Relaxed point defects in Rh2Ga9 (Pc)

Each is one defect in a periodic cell, named by the atoms that it adds and removes. Nearby atoms may have rearranged, and its site needn't be the most stable one. Unless it was free, the lattice is the bulk crystal's, which may come from another functional.

One interstitial H atom (Ga18HRh4), relaxed in r2SCAN with the lattice free:
23
Lattice="0.0284 -6.4213 0.0133 -6.4326 -6.3927 -0.0137 0.5148 -6.4053 -8.7043" pbc="T T T"
Ga -4.794 -16.379 -7.607
Ga -2.309 -8.78 -7.605
Ga -3.76 -12.43 -7.224
Ga -1.032 -11.36 -6.875
Ga 0.164 -7.44 -6.896
Rh -3.044 -10.378 -5.76
H 0.147 -10.381 -5.691
Ga -3.988 -14.445 -5.376
Ga -1.059 -9.052 -5.139
Ga -5.122 -11.335 -4.788
Ga -2.093 -6.194 -4.684
Rh 0.242 -7.18 -4.308
Ga -2.625 -10.412 -3.242
Ga -5.302 -9.229 -2.993
Ga -3.924 -6.851 -2.892
Ga -0.147 -5.303 -2.589
Ga -1.099 -7.847 -2.278
Rh -3.267 -8.858 -1.375
Ga -4.199 -11.274 -1.085
Ga -1.123 -3.6 -0.821
Ga -5.501 -7.943 -0.537
Ga -2.412 -6.591 -0.338
Rh -0.024 -5.666 0.008
